Relaxed structures from a DFT study of Sn at the coincidence interface of Cu(111) with N-terminated wurtzite AlN(000-1)

They can include metastable forms and reference structures, such as a clean host or a free molecule. Learned potentials proposed many of the starting structures, and made any amorphous part.

A periodic cell (Al36Cu87N36Sn), relaxed in r2SCAN with the first 31 atoms held:
160
Lattice="8.849 2.1896 0 -6.3207 6.5687 0 0 0 24.7168" pbc="T T T"
N 1.268 1.197 20.802
N 4.221 1.946 20.802
N 7.165 2.668 20.793
N -0.849 3.388 20.788
N 2.096 4.128 20.802
N 5.052 4.867 20.788
N -2.939 5.585 20.788
N -0.002 6.317 20.793
N 2.95 7.044 20.793
Al 0.83 2.898 21.421
Al 3.788 3.657 21.421
Al -4.21 4.382 21.43
Al 6.73 4.368 21.43
Al -1.256 5.09 21.43
Al 1.677 5.837 21.444
Al -3.354 7.285 21.421
Al -0.411 8.023 21.444
Al 2.526 8.738 21.444
Cu -1.247 3.169 23.728
Cu 5.062 5.321 23.728
Cu -2.551 5.35 23.728
Cu -0.003 0.985 23.821
Cu 6.315 3.136 23.768
Cu 0.018 5.347 23.768
Cu 2.548 5.335 23.821
Cu -5.069 5.356 23.768
Cu -1.281 7.52 23.821
Cu 1.264 7.533 23.75
Cu 2.514 0.971 23.884
Cu 3.793 3.137 23.884
Cu 1.278 3.162 23.884
Cu -3.792 4.614 1.115
Cu -1.259 4.627 1.112
Cu 6.336 4.618 1.112
Cu -0.001 2.436 1.164
Cu 2.537 2.432 1.203
Cu 5.08 2.422 1.174
Cu 7.592 2.422 1.151
Cu 1.273 4.636 1.178
Cu 3.809 4.625 1.165
Cu -5.064 6.802 1.177
Cu -2.522 6.8 1.163
Cu 0.015 6.81 1.153
Cu 2.531 6.814 1.155
Cu -1.258 1.702 3.194
Cu 1.275 1.709 3.214
Cu 3.813 1.704 3.214
Cu 6.338 1.701 3.209
Cu -2.516 3.895 3.177
Cu 0.003 3.896 3.201
Cu 2.543 3.905 3.225
Cu 5.074 3.903 3.2
Cu -3.776 6.079 3.202
Cu -1.248 6.078 3.198
Cu 1.279 6.086 3.216
Cu 3.807 6.091 3.208
Cu 2.54 8.273 3.212
Cu 0.026 0.99 5.248
Cu 2.547 0.986 5.255
Cu -1.252 3.165 5.254
Cu 1.284 3.185 5.264
Cu 3.82 3.173 5.263
Cu 6.338 3.171 5.255
Cu -5.037 5.365 5.272
Cu -2.515 5.356 5.26
Cu 0.016 5.358 5.26
Cu 2.549 5.367 5.281
Cu 5.077 5.362 5.268
Cu -1.245 7.547 5.253
Cu 1.286 7.551 5.26
Cu 5.092 2.443 7.317
Cu 0.047 2.46 7.303
Cu 2.551 2.461 7.306
Cu 7.648 2.465 7.273
Cu -3.783 4.621 7.335
Cu -1.255 4.618 7.299
Cu 3.813 4.618 7.327
Cu 6.349 4.625 7.325
Cu 1.272 4.654 7.344
Cu -5.015 6.832 7.315
Cu -2.519 6.835 7.3
Cu 0.021 6.833 7.299
Cu 2.542 6.825 7.332
Cu 6.497 1.796 9.297
Cu -1.264 6.065 9.271
Cu -1.17 1.746 9.353
Cu 1.32 1.704 9.399
Cu 3.804 1.766 9.352
Cu -2.53 3.886 9.422
Cu -0.014 3.923 9.406
Cu 2.498 3.911 9.402
Cu 5.117 3.918 9.415
Cu -3.761 6.039 9.409
Cu 3.756 6.044 9.387
Cu 1.247 6.121 9.438
Cu 2.633 8.286 9.367
Cu 2.66 0.875 11.412
Cu 0.027 0.96 11.403
Cu -2.281 2.381 11.389
Cu 1.108 3.128 11.411
Cu 3.813 3.314 11.405
Cu -3.994 4.44 11.404
Cu -1.349 4.87 11.39
Cu 2.381 5.298 11.443
Sn -0.99 7.591 11.352
Cu 1.696 7.538 11.477
N 2.469 8.734 13.198
N 0.835 2.901 13.322
N 3.788 3.614 13.33
N -4.206 4.37 13.314
N 6.718 4.351 13.295
N -1.261 5.083 13.312
N 1.712 5.839 13.251
N -3.398 7.277 13.34
N -0.481 7.955 13.355
Al 7.125 2.659 13.847
Al 1.23 1.185 13.865
Al -0.859 3.371 13.854
Al 2.104 4.116 13.881
Al 5.04 4.85 13.86
Al -2.946 5.577 13.874
Al 0.026 6.244 13.901
Al 2.97 7.055 13.855
Al 4.147 1.931 13.957
N 1.24 1.189 15.777
N 4.197 1.926 15.83
N 7.142 2.646 15.758
N -0.855 3.38 15.777
N 2.098 4.122 15.788
N 5.042 4.848 15.783
N -2.949 5.581 15.79
N 0.006 6.296 15.791
N 2.942 7.048 15.767
Al 0.83 2.899 16.374
Al 3.783 3.64 16.397
Al 6.727 4.356 16.367
Al -1.269 5.081 16.381
Al 1.692 5.824 16.39
Al 4.63 6.555 16.37
Al -3.395 7.271 16.394
Al -0.429 8 16.391
Al 2.507 8.74 16.382
N 0.838 2.902 18.285
N 3.785 3.638 18.298
N 6.733 4.359 18.277
N -1.264 5.091 18.285
N 1.686 5.826 18.289
N 4.63 6.559 18.279
N -3.38 7.284 18.297
N -0.426 8.01 18.29
N 2.517 8.744 18.284
Al 1.255 1.2 18.893
Al 4.21 1.933 18.891
Al 7.155 2.662 18.89
Al -0.851 3.385 18.879
Al 2.098 4.122 18.893
Al 5.051 4.858 18.881
Al -2.95 5.579 18.881
Al -0.002 6.308 18.889
Al 2.948 7.044 18.889

A periodic cell (Al36Cu87N36Sn), relaxed in r2SCAN with the first 31 atoms held:
160
Lattice="8.849 2.1896 0 -6.3207 6.5687 0 0 0 24.7168" pbc="T T T"
N 1.268 1.197 20.802
N 4.221 1.946 20.802
N 7.165 2.668 20.793
N -0.849 3.388 20.788
N 2.096 4.128 20.802
N 5.052 4.867 20.788
N -2.939 5.585 20.788
N -0.002 6.317 20.793
N 2.95 7.044 20.793
Al 0.83 2.898 21.421
Al 3.788 3.657 21.421
Al -4.21 4.382 21.43
Al 6.73 4.368 21.43
Al -1.256 5.09 21.43
Al 1.677 5.837 21.444
Al -3.354 7.285 21.421
Al -0.411 8.023 21.444
Al 2.526 8.738 21.444
Cu -1.247 3.169 23.728
Cu 5.062 5.321 23.728
Cu -2.551 5.35 23.728
Cu -0.003 0.985 23.821
Cu 6.315 3.136 23.768
Cu 0.018 5.347 23.768
Cu 2.548 5.335 23.821
Cu -5.069 5.356 23.768
Cu -1.281 7.52 23.821
Cu 1.264 7.533 23.75
Cu 2.514 0.971 23.884
Cu 3.793 3.137 23.884
Cu 1.278 3.162 23.884
Cu -3.8 4.606 1.114
Cu -1.266 4.62 1.114
Cu 6.328 4.608 1.114
Cu -0.01 2.427 1.164
Cu 2.528 2.422 1.207
Cu 5.07 2.413 1.177
Cu 7.583 2.414 1.154
Cu 1.264 4.627 1.178
Cu 3.801 4.615 1.164
Cu -5.072 6.793 1.176
Cu -2.53 6.79 1.164
Cu 0.007 6.803 1.155
Cu 2.522 6.805 1.155
Cu -1.275 1.688 3.2
Cu 1.253 1.686 3.219
Cu 3.796 1.684 3.219
Cu 6.32 1.687 3.215
Cu -2.532 3.879 3.176
Cu -0.012 3.88 3.203
Cu 2.525 3.886 3.22
Cu 5.058 3.885 3.204
Cu -3.792 6.061 3.203
Cu -1.262 6.064 3.201
Cu 1.261 6.071 3.215
Cu 3.791 6.074 3.201
Cu 2.522 8.257 3.214
Cu -0.009 0.959 5.268
Cu 2.52 0.956 5.259
Cu -1.275 3.149 5.261
Cu 3.791 3.147 5.26
Cu 1.258 3.151 5.26
Cu 6.314 3.151 5.266
Cu -5.06 5.339 5.266
Cu -2.532 5.333 5.261
Cu -0.006 5.336 5.266
Cu 2.525 5.341 5.268
Cu 5.054 5.342 5.261
Cu -1.268 7.524 5.268
Cu 1.259 7.528 5.262
Cu 0.006 2.422 7.308
Cu 2.521 2.415 7.312
Cu 5.046 2.423 7.318
Cu 7.583 2.412 7.313
Cu -3.801 4.598 7.324
Cu -1.275 4.61 7.324
Cu 1.252 4.598 7.319
Cu 3.784 4.59 7.31
Cu 6.32 4.607 7.324
Cu -5.057 6.793 7.317
Cu -2.548 6.802 7.309
Cu -0.007 6.801 7.314
Cu 2.515 6.79 7.314
Cu -1.228 1.683 9.352
Cu 1.282 1.668 9.39
Cu 3.785 1.711 9.391
Cu 6.295 1.726 9.36
Cu -2.534 3.873 9.419
Cu -0.049 3.885 9.405
Cu 2.498 3.856 9.392
Cu 5.086 3.902 9.405
Cu -3.792 6.018 9.404
Cu 1.226 6.022 9.362
Cu 3.766 6.023 9.352
Cu -1.294 6.098 9.352
Cu 2.568 8.243 9.36
Cu 2.596 0.843 11.393
Cu 0.018 0.957 11.399
Cu 1.125 3.136 11.394
Cu 3.848 3.262 11.394
Cu -3.966 4.434 11.389
Cu 6.557 4.551 11.39
Cu -1.332 4.839 11.39
Cu 2.515 5.309 11.399
Cu -1.287 7.539 11.401
Sn 1.258 7.522 11.546
N 1.711 5.887 13.248
N -0.384 7.961 13.248
N 2.462 8.74 13.249
N 0.842 2.915 13.309
N 3.798 3.632 13.307
N -4.21 4.38 13.307
N 6.726 4.364 13.307
N -1.256 5.085 13.307
N -3.379 7.282 13.308
Al 1.259 1.21 13.859
Al 4.21 1.927 13.858
Al 7.117 2.696 13.91
Al -0.851 3.382 13.857
Al 2.113 4.125 13.859
Al 5.049 4.865 13.856
Al -2.938 5.583 13.856
Al -0.008 6.257 13.912
Al 3 7.066 13.91
N 1.254 1.199 15.767
N 4.223 1.929 15.767
N 7.151 2.659 15.79
N -0.845 3.387 15.779
N 2.106 4.136 15.767
N 5.05 4.859 15.778
N -2.944 5.586 15.778
N 0.009 6.306 15.791
N 2.95 7.056 15.79
Al 0.841 2.91 16.37
Al 3.794 3.638 16.37
Al -4.205 4.372 16.381
Al 6.733 4.374 16.381
Al -1.266 5.087 16.382
Al 1.695 5.828 16.397
Al -3.373 7.285 16.37
Al -0.426 8.008 16.397
Al 2.522 8.755 16.397
N 0.845 2.907 18.279
N 3.789 3.638 18.279
N 6.737 4.367 18.282
N -1.261 5.096 18.283
N 1.689 5.829 18.29
N 4.635 6.563 18.282
N -3.371 7.291 18.279
N -0.423 8.014 18.29
N 2.525 8.751 18.29
Al 1.265 1.206 18.894
Al 4.213 1.938 18.894
Al 7.159 2.667 18.893
Al -0.845 3.391 18.883
Al 2.105 4.124 18.894
Al 5.053 4.859 18.883
Al -2.945 5.587 18.883
Al 0 6.311 18.893
Al 2.952 7.048 18.893

A slab (Al36Cu88N36Sn, net moment 3.9 μB), relaxed in r2SCAN with the first 31 atoms held:
161
Lattice="8.849 2.1896 0 -6.3207 6.5687 0 0 0 35.87" pbc="T T F"
N 1.267 1.196 14.029
N 4.219 1.945 14.029
N 7.164 2.667 14.021
N -0.851 3.387 14.015
N 2.095 4.127 14.029
N 5.051 4.865 14.015
N -2.94 5.584 14.015
N -0.003 6.316 14.021
N 2.949 7.043 14.021
Al 0.829 2.896 14.648
Al 3.787 3.656 14.648
Al -3.355 7.284 14.648
Al -4.211 4.38 14.658
Al 6.729 4.367 14.658
Al -1.257 5.089 14.658
Al 1.676 5.836 14.672
Al -0.412 8.021 14.672
Al 2.525 8.737 14.672
Cu -0.004 0.984 17.049
Cu 6.314 3.134 16.995
Cu -1.249 3.168 16.955
Cu -2.552 5.348 16.955
Cu 0.017 5.346 16.995
Cu 2.546 5.334 17.049
Cu 5.061 5.319 16.955
Cu -5.071 5.355 16.995
Cu -1.282 7.519 17.049
Cu 1.263 7.531 16.978
Cu 2.513 0.97 17.111
Cu 3.792 3.136 17.111
Cu 1.276 3.161 17.111
Sn -4.648 6.119 4.879
N -4.234 4.449 6.46
N -6.22 6.519 6.468
N -3.443 7.205 6.468
N -0.417 7.993 6.495
N 0.85 2.879 6.569
N 3.792 3.623 6.675
N 6.748 4.355 6.674
N -1.273 5.083 6.771
N 1.7 5.818 6.77
Al 4.218 1.837 6.925
Al 7.204 2.576 6.924
Al 5.036 4.935 6.999
Al 1.255 1.241 7.139
Al -0.766 3.357 7.094
Al 2.055 4.055 7.095
Al -0.015 6.371 7.083
Al -2.981 5.585 7.179
Al 2.976 7.059 7.179
N 4.192 1.927 8.945
N 7.185 2.667 8.943
N -0.85 3.397 9.033
N 2.11 4.131 9.034
N 5.051 4.87 8.958
N 0.002 6.308 9.027
N 1.265 1.199 9.053
N -2.954 5.584 9.066
N 2.953 7.046 9.065
Al 5.894 1.468 9.52
Al 2.952 0.733 9.612
Al 8.839 2.19 9.61
Al 0.842 2.907 9.595
Al 3.8 3.628 9.557
Al 6.736 4.353 9.553
Al -1.259 5.096 9.613
Al 1.682 5.825 9.616
Al 4.636 6.549 9.627
N 0.841 2.909 11.521
N 3.795 3.639 11.496
N 6.733 4.363 11.489
N -1.261 5.097 11.524
N 1.684 5.829 11.528
N 4.636 6.555 11.528
N -3.366 7.293 11.528
N -0.424 8.023 11.478
N 2.521 8.75 11.525
Al 1.262 1.205 12.105
Al 4.223 1.941 12.098
Al 7.153 2.665 12.094
Al -0.85 3.388 12.09
Al 2.107 4.124 12.1
Al 5.056 4.851 12.097
Al -2.944 5.586 12.1
Al -0.003 6.324 12.094
Al 2.946 7.046 12.106
Cu -0.01 2.424 19.12
Cu 5.066 2.407 19.133
Cu 7.58 2.41 19.109
Cu -3.805 4.603 19.063
Cu -1.268 4.616 19.063
Cu 1.263 4.625 19.133
Cu 3.798 4.61 19.121
Cu 6.325 4.603 19.063
Cu -5.076 6.791 19.132
Cu -2.534 6.788 19.12
Cu 0.003 6.8 19.11
Cu 2.519 6.802 19.11
Cu 2.525 2.418 19.165
Cu -2.537 3.871 21.125
Cu -1.28 1.677 21.159
Cu 1.249 1.68 21.188
Cu 3.79 1.676 21.189
Cu 6.317 1.676 21.183
Cu -0.014 3.876 21.164
Cu 2.521 3.879 21.19
Cu 5.054 3.873 21.165
Cu -3.802 6.054 21.164
Cu -1.266 6.055 21.16
Cu 1.257 6.067 21.183
Cu 3.785 6.069 21.16
Cu 2.514 8.248 21.182
Cu -0.02 0.947 23.242
Cu 2.511 0.946 23.24
Cu -1.28 3.138 23.21
Cu 1.252 3.146 23.239
Cu 3.786 3.136 23.239
Cu 6.309 3.134 23.24
Cu -5.074 5.331 23.242
Cu -2.538 5.325 23.211
Cu -0.008 5.332 23.242
Cu 2.519 5.338 23.242
Cu 5.046 5.333 23.211
Cu -1.27 7.511 23.242
Cu 1.252 7.518 23.258
Cu -0.017 2.405 25.276
Cu 2.513 2.403 25.297
Cu 5.05 2.395 25.312
Cu 7.572 2.391 25.327
Cu -3.804 4.596 25.273
Cu -1.278 4.588 25.272
Cu 1.251 4.605 25.313
Cu 3.78 4.593 25.277
Cu 6.301 4.594 25.271
Cu -5.083 6.777 25.314
Cu -2.546 6.778 25.28
Cu -0.007 6.79 25.33
Cu 2.501 6.787 25.329
Cu 3.782 1.648 27.339
Cu -1.303 1.67 27.309
Cu 1.23 1.674 27.338
Cu -0.019 3.846 27.345
Cu -2.543 3.856 27.328
Cu 2.528 3.873 27.338
Cu 5.033 3.868 27.345
Cu -1.27 6.025 27.315
Cu 3.789 6.067 27.311
Cu -3.796 6.048 27.353
Cu 6.298 1.701 27.455
Cu 1.224 6.027 27.459
Cu 2.543 8.228 27.457
Cu 2.434 0.931 29.336
Cu -0.15 1.116 29.327
Cu 3.83 3.071 29.335
Cu 1.274 3.209 29.335
Cu -3.83 4.569 29.308
Cu -1.27 4.601 29.308
Cu 6.324 4.559 29.308
Cu 2.726 5.352 29.328
Cu -1.361 7.308 29.328
Cu 1.246 7.513 29.381

A slab (Al36Cu88N36Sn, net moment 3.9 μB), relaxed in r2SCAN with the first 31 atoms held:
161
Lattice="8.849 2.1896 0 -6.3207 6.5687 0 0 0 35.87" pbc="T T F"
N 1.267 1.196 14.029
N 4.219 1.945 14.029
N 7.164 2.667 14.021
N -0.851 3.387 14.015
N 2.095 4.127 14.029
N 5.051 4.865 14.015
N -2.94 5.584 14.015
N -0.003 6.316 14.021
N 2.949 7.043 14.021
Al 0.829 2.896 14.648
Al 3.787 3.656 14.648
Al -3.355 7.284 14.648
Al -4.211 4.38 14.658
Al 6.729 4.367 14.658
Al -1.257 5.089 14.658
Al 1.676 5.836 14.672
Al -0.412 8.021 14.672
Al 2.525 8.737 14.672
Cu -0.004 0.984 17.049
Cu 6.314 3.134 16.995
Cu -1.249 3.168 16.955
Cu -2.552 5.348 16.955
Cu 0.017 5.346 16.995
Cu 2.546 5.334 17.049
Cu 5.061 5.319 16.955
Cu -5.071 5.355 16.995
Cu -1.282 7.519 17.049
Cu 1.263 7.531 16.978
Cu 2.513 0.97 17.111
Cu 3.792 3.136 17.111
Cu 1.276 3.161 17.111
Sn 0.026 6.201 4.847
N 0.841 2.911 6.49
N -1.175 5.182 6.497
N 1.566 5.86 6.496
N 4.636 6.552 6.526
N -0.394 7.899 6.483
N 3.788 3.632 6.707
N 6.746 4.364 6.707
N -3.369 7.275 6.696
N 2.531 8.735 6.696
Al -0.781 3.445 6.991
Al 2.027 4.141 6.992
Al -2.926 5.513 6.991
Al 2.961 6.969 6.991
Al 1.245 1.28 7.054
Al 4.286 1.898 7.053
Al 7.115 2.598 7.051
Al 5.039 4.922 7.079
Al -0.001 6.319 7.378
N 1.265 1.2 9.002
N 4.227 1.932 8.995
N 7.152 2.654 8.993
N -0.853 3.408 8.981
N 2.107 4.142 8.982
N 5.056 4.847 9.015
N -2.93 5.589 8.98
N 2.929 7.038 8.979
N -0.001 6.317 9.19
Al 0.84 2.917 9.547
Al 4.631 6.572 9.535
Al -2.101 2.182 9.569
Al 3.781 3.638 9.573
Al -1.289 5.075 9.637
Al 1.718 5.82 9.64
Al -3.369 7.28 9.571
Al 2.529 8.738 9.569
Al 5.892 1.475 9.659
N 5.895 1.461 11.548
N 0.841 2.909 11.495
N 3.787 3.637 11.505
N 6.741 4.365 11.498
N -1.271 5.088 11.539
N 1.698 5.825 11.542
N 4.633 6.565 11.484
N -3.367 7.289 11.504
N 2.524 8.747 11.501
Al 1.263 1.205 12.087
Al 4.206 1.942 12.113
Al 7.168 2.673 12.108
Al -0.844 3.384 12.096
Al 2.104 4.118 12.106
Al 5.053 4.862 12.077
Al -2.956 5.583 12.096
Al 0 6.312 12.099
Al 2.958 7.05 12.101
Cu -0.008 2.427 19.12
Cu 5.068 2.41 19.133
Cu 7.582 2.413 19.109
Cu -3.802 4.606 19.062
Cu -1.266 4.619 19.063
Cu 1.265 4.628 19.133
Cu 3.8 4.613 19.12
Cu 6.327 4.605 19.063
Cu -5.074 6.794 19.132
Cu -2.532 6.791 19.121
Cu 0.006 6.803 19.11
Cu 2.521 6.805 19.11
Cu 2.527 2.421 19.165
Cu -2.534 3.876 21.125
Cu -1.277 1.683 21.159
Cu 1.252 1.685 21.188
Cu 3.793 1.681 21.189
Cu 6.321 1.682 21.183
Cu -0.01 3.881 21.164
Cu 2.525 3.884 21.189
Cu 5.057 3.878 21.165
Cu -3.798 6.059 21.164
Cu -1.262 6.061 21.16
Cu 1.261 6.072 21.183
Cu 3.789 6.074 21.16
Cu 2.518 8.254 21.183
Cu -0.015 0.954 23.242
Cu 2.516 0.953 23.24
Cu -1.275 3.146 23.21
Cu 3.791 3.144 23.239
Cu 6.314 3.141 23.24
Cu 1.257 3.153 23.239
Cu -5.069 5.338 23.242
Cu -2.533 5.332 23.211
Cu -0.003 5.339 23.242
Cu 2.524 5.345 23.242
Cu 5.051 5.34 23.211
Cu -1.265 7.519 23.242
Cu 1.257 7.525 23.258
Cu -0.01 2.415 25.276
Cu 2.519 2.413 25.297
Cu 5.056 2.405 25.312
Cu 7.578 2.4 25.327
Cu -3.798 4.605 25.273
Cu -1.272 4.597 25.273
Cu 1.257 4.614 25.313
Cu 3.787 4.603 25.277
Cu 6.307 4.603 25.271
Cu -5.077 6.787 25.314
Cu -2.539 6.788 25.28
Cu -0.001 6.799 25.33
Cu 2.508 6.796 25.329
Cu -1.296 1.68 27.308
Cu 1.237 1.684 27.338
Cu 3.789 1.659 27.339
Cu -2.536 3.867 27.328
Cu -0.012 3.857 27.346
Cu 2.535 3.884 27.338
Cu 5.041 3.879 27.346
Cu -1.264 6.036 27.315
Cu 3.796 6.078 27.311
Cu -3.789 6.058 27.353
Cu 6.305 1.711 27.454
Cu 1.23 6.037 27.459
Cu 2.55 8.238 27.457
Cu 2.441 0.942 29.336
Cu -0.142 1.126 29.326
Cu 3.837 3.083 29.335
Cu 1.282 3.22 29.335
Cu -3.823 4.578 29.308
Cu -1.263 4.614 29.308
Cu 6.333 4.57 29.307
Cu 2.733 5.363 29.328
Cu -1.353 7.319 29.328
Cu 1.253 7.524 29.381

A slab (Al36Cu87N36Sn, net moment 5.9 μB), relaxed in r2SCAN with the first 31 atoms held:
160
Lattice="8.849 2.1896 0 -6.3207 6.5687 0 0 0 35.87" pbc="T T F"
N 1.267 1.196 14.029
N 4.219 1.945 14.029
N 7.164 2.667 14.021
N -0.851 3.387 14.015
N 2.095 4.127 14.029
N 5.051 4.865 14.015
N -2.94 5.584 14.015
N -0.003 6.316 14.021
N 2.949 7.043 14.021
Al 0.829 2.896 14.648
Al 3.787 3.656 14.648
Al -3.355 7.284 14.648
Al -4.211 4.38 14.658
Al 6.729 4.367 14.658
Al -1.257 5.089 14.658
Al 1.676 5.836 14.672
Al -0.412 8.021 14.672
Al 2.525 8.737 14.672
Cu -0.004 0.984 17.049
Cu 6.314 3.134 16.995
Cu -1.249 3.168 16.955
Cu -2.552 5.348 16.955
Cu 0.017 5.346 16.995
Cu 2.546 5.334 17.049
Cu 5.061 5.319 16.955
Cu -5.071 5.355 16.995
Cu -1.282 7.519 17.049
Cu 1.263 7.531 16.978
Cu 2.513 0.97 17.111
Cu 3.792 3.136 17.111
Cu 1.276 3.161 17.111
N 0.842 2.909 6.502
N 4.634 6.559 6.502
N -0.424 8.018 6.501
N 3.791 3.639 6.729
N 6.74 4.369 6.729
N -1.265 5.098 6.729
N 1.684 5.828 6.728
N -3.372 7.288 6.729
N 2.527 8.748 6.728
Al 1.244 1.284 7.069
Al 4.289 1.914 7.068
Al 7.104 2.61 7.066
Al -0.767 3.373 7.067
Al 2.047 4.07 7.069
Al 5.035 4.933 7.067
Al -3.009 5.53 7.067
Al -0.021 6.393 7.066
Al 3.025 7.023 7.066
N 1.265 1.201 9.017
N 4.208 1.938 9.017
N 7.166 2.669 9.015
N -0.848 3.396 9.016
N 2.109 4.129 9.017
N 5.055 4.851 9.016
N -2.946 5.59 9.016
N 0.001 6.311 9.015
N 2.943 7.047 9.015
Al 0.842 2.908 9.585
Al 3.79 3.639 9.596
Al 6.74 4.368 9.592
Al -1.264 5.098 9.592
Al 1.685 5.829 9.594
Al 4.634 6.56 9.58
Al -3.372 7.289 9.596
Al -0.423 8.018 9.583
Al 2.527 8.748 9.594
N 0.841 2.907 11.512
N 3.789 3.64 11.519
N 6.738 4.367 11.511
N -1.262 5.097 11.511
N 1.685 5.829 11.515
N 4.634 6.562 11.505
N -3.37 7.29 11.519
N -0.423 8.017 11.508
N 2.526 8.749 11.515
Al 1.263 1.203 12.104
Al 4.216 1.938 12.104
Al 7.161 2.665 12.1
Al -0.847 3.392 12.094
Al 2.102 4.127 12.104
Al 5.054 4.86 12.094
Al -2.947 5.584 12.094
Al 0 6.315 12.099
Al 2.949 7.046 12.099
Cu -0.012 2.421 19.121
Cu 5.067 2.406 19.132
Cu 7.579 2.409 19.111
Cu -3.806 4.6 19.062
Cu -1.27 4.615 19.062
Cu 1.261 4.623 19.132
Cu 3.795 4.609 19.122
Cu 6.324 4.601 19.062
Cu -5.077 6.787 19.13
Cu -2.534 6.787 19.12
Cu 0.002 6.798 19.111
Cu 2.518 6.8 19.112
Cu 2.524 2.416 19.16
Cu -2.537 3.87 21.127
Cu -1.281 1.681 21.163
Cu 1.251 1.677 21.185
Cu 3.79 1.679 21.185
Cu 6.318 1.676 21.183
Cu -0.016 3.871 21.162
Cu 2.517 3.877 21.187
Cu 5.053 3.875 21.164
Cu -3.799 6.053 21.161
Cu -1.269 6.053 21.162
Cu 1.256 6.066 21.183
Cu 3.788 6.065 21.164
Cu 2.515 8.247 21.183
Cu -0.021 0.945 23.238
Cu 2.517 0.941 23.235
Cu -1.282 3.137 23.224
Cu 1.247 3.137 23.235
Cu 3.782 3.138 23.235
Cu 6.306 3.136 23.237
Cu -5.067 5.326 23.237
Cu -2.541 5.318 23.223
Cu -0.013 5.323 23.237
Cu 2.519 5.333 23.238
Cu 5.048 5.327 23.223
Cu -1.273 7.508 23.237
Cu 1.252 7.515 23.257
Cu -0.025 2.401 25.287
Cu 2.51 2.399 25.289
Cu 5.042 2.395 25.299
Cu 7.564 2.401 25.314
Cu -3.811 4.588 25.296
Cu -1.28 4.59 25.297
Cu 1.251 4.595 25.3
Cu 3.779 4.596 25.287
Cu 6.306 4.588 25.297
Cu -5.079 6.779 25.299
Cu -2.541 6.77 25.287
Cu -0.016 6.775 25.315
Cu 2.515 6.783 25.314
Cu 3.777 1.649 27.33
Cu 1.232 1.668 27.33
Cu 5.047 3.836 27.348
Cu -2.545 3.854 27.346
Cu -0.005 3.869 27.349
Cu 2.521 3.861 27.33
Cu -3.832 6.044 27.349
Cu -1.305 1.661 27.371
Cu 6.297 1.672 27.39
Cu -1.268 6.025 27.371
Cu 1.243 6.036 27.39
Cu 3.782 6.062 27.368
Cu 2.518 8.234 27.39
Cu -1.259 3.196 29.334
Cu -2.618 5.297 29.334
Cu 5.089 5.257 29.332
Cu 2.496 0.946 29.352
Cu -0.013 1.026 29.364
Cu 1.265 3.126 29.351
Cu 3.769 3.104 29.351
Cu 2.586 5.259 29.36
Cu -1.368 7.461 29.363
Sn 1.243 7.501 29.699
